Relaxed structures from a DFT study of Cl on O's site in amorphous In-Ga oxide (In:Ga = 3:1)

They can include metastable forms and reference structures, such as a clean host or a free molecule. Learned potentials proposed many of the starting structures, and made any amorphous part.

A periodic cell (ClGa18In54O107, charge -1), relaxed in HSE06:
180
Lattice="13.3473 0 0 0 13.3473 0 0 0 13.3473" pbc="T T T"
In 8.367 12.008 0.036
O 10.219 0.351 0.138
In 5.816 9.871 0.051
O 3.648 4.848 0.303
In 7.905 7.05 0.353
O 7.382 0.588 0.52
Ga 5.525 5.132 0.528
O 4.379 0.625 0.823
O 1.886 1.575 0.81
In 3.757 2.679 0.812
O 5.8 3.357 0.933
In 10.396 9.794 0.902
In 0.293 10.948 0.87
In 1.936 5.851 1.134
O 9.36 5.967 1.239
O 0.096 6.857 1.294
In 3.051 9.08 1.282
O 7.027 10.95 1.293
O 11.564 3.845 1.386
In 0.091 2.489 1.457
O 6.245 6.477 1.548
In 2.598 13.091 1.613
O 8.944 8.604 1.831
O 9.582 11.643 1.764
In 7.416 2.299 1.881
O 3.23 11.124 2.017
O 5.023 9.259 2.063
Ga 10.396 13.311 2.136
O 1.222 9.433 2.209
O 11.843 1.254 2.311
O 3.102 7.157 2.274
O 11.907 10.019 2.305
O 1.053 4.391 2.392
O 0.771 12.263 2.481
O 9.133 1.197 2.729
In 12.502 5.259 2.741
Ga 9.578 7.085 2.749
O 3.599 2.994 2.931
O 11.355 6.924 2.916
In 12.938 8.269 2.938
O 8.423 3.795 3.017
In 8.126 10.465 3.075
In 5.033 11.24 3.051
In 10.364 2.792 3.178
In 5.607 7.533 3.194
O 0.923 1.895 3.395
O 3.842 13.292 3.492
O 6.309 1.672 3.616
Ga 4.497 1.661 3.746
O 11.344 12.451 3.663
In 13.102 0.298 3.829
In 1.769 10.829 3.803
O 6.739 11.949 3.795
Ga 7.574 5.074 4.023
O 6.867 8.978 4.011
O 11.807 3.855 4.137
O 5.796 5.553 4.141
O 8.385 6.722 4.059
In 1.952 3.467 4.207
In 2.458 7.076 4.232
Ga 11.535 10.709 4.178
O 0.404 6.672 4.252
O 13.178 9.906 4.581
O 3.78 10.907 4.784
In 7.021 0.255 4.989
O 4.331 7.713 4.959
Cl 10.61 8.573 5.041
O 2.119 9.005 5.133
O 1.449 12.529 5.132
O 2.777 5.223 5.171
O 3.845 1.742 5.549
Ga 9.145 10.991 5.477
O 10.059 2.201 5.569
O 7.995 4.601 5.746
In 7.581 8.202 5.747
In 3.526 12.889 5.652
O 12.417 0.823 5.786
Ga 3.967 9.382 5.829
O 8.681 12.75 5.907
In 4.754 5.701 5.961
In 11.977 3.068 6.1
O 0.694 3.595 6.061
O 10.945 11.262 6.08
Ga 8.559 2.974 6.225
In 0.302 5.758 6.216
Ga 0.612 9.207 6.176
O 5.513 12.848 6.334
In 10.54 0.176 6.508
O 7.138 1.825 6.494
O 11.64 5.37 6.535
O 5.722 9.561 6.572
O 6.33 6.901 6.876
O 8.306 9.996 6.867
In 0.401 12.705 6.893
O 0.401 7.683 7.141
In 4.968 2.231 7.204
O 8.951 7.145 7.255
O 0.3 10.587 7.321
O 5.449 4.27 7.442
In 6.48 11.325 7.437
Ga 10.719 6.583 7.495
O 3.368 9.392 7.638
In 7.679 5.447 7.653
O 3.855 6.489 7.825
O 2.674 12.404 7.797
O 0.903 1.072 8.006
O 8.674 3.541 8.027
In 11.694 10.587 8.045
O 11.972 12.702 8.103
O 11.889 2.705 8.246
O 0.964 5.227 8.157
In 5.162 8.276 8.215
O 11.239 8.304 8.153
In 1.24 3.182 8.253
O 9.671 0.836 8.361
In 7.745 1.526 8.629
O 3.17 2.245 8.571
In 8.952 8.887 8.619
Ga 3.298 10.877 8.742
Ga 2.306 6.266 8.795
O 5.741 1.38 8.905
O 7.51 12.512 8.871
Ga 2.359 0.455 9.044
O 10.404 5.582 9.093
O 5.081 11.242 9.078
In 13.082 8.023 9.208
O 6.966 8.805 9.217
In 4.979 5.228 9.343
O 10.028 10.659 9.342
In 12.575 0.948 9.401
In 10.343 3.473 9.418
O 7.082 5.774 9.651
O 1.656 7.635 9.777
In 9.515 12.618 9.752
O 2.988 4.956 9.945
O 12.641 9.954 10.066
O 0.504 2.597 10.248
O 4.681 7.488 10.216
O 2.497 10.338 10.292
In 6.033 12.553 10.385
O 0.785 13.085 10.366
In 4.49 2.088 10.516
O 8.577 2.598 10.468
O 9.552 8.127 10.487
O 3.343 0.297 10.575
O 5.565 3.821 10.727
Ga 10.452 6.529 10.678
O 11.101 0.342 10.766
In 6.715 7.533 10.836
O 12.272 6.945 10.876
In 2.911 8.43 11.234
In 10.84 9.674 11.204
In 7.528 4.281 11.328
In 0.811 11.147 11.253
O 8.325 12.918 11.421
O 5.945 0.965 11.533
O 11.182 3.638 11.45
Ga 12.904 3.136 11.738
In 2.383 4.616 11.836
O 9.293 5.65 11.814
O 3.091 2.621 12.037
In 1.763 0.823 12.062
In 8.726 1.419 12.268
O 6.571 5.788 12.44
O 5.845 11.74 12.356
Ga 11.734 0.047 12.48
O 1.925 6.715 12.451
O 7.16 8.552 12.534
O 9.553 10.561 12.514
O 12.966 1.469 12.703
In 13.286 7.62 12.662
O 1.029 9.478 12.67
O 12.387 11.671 12.664
O 0.62 4.138 12.848
O 4.02 9.012 12.837
O 11.502 8.645 12.922
Ga 5.735 0.109 13.134
O 1.704 12.277 13.064
O 8.474 3.228 13.222
In 10.173 4.457 13.315
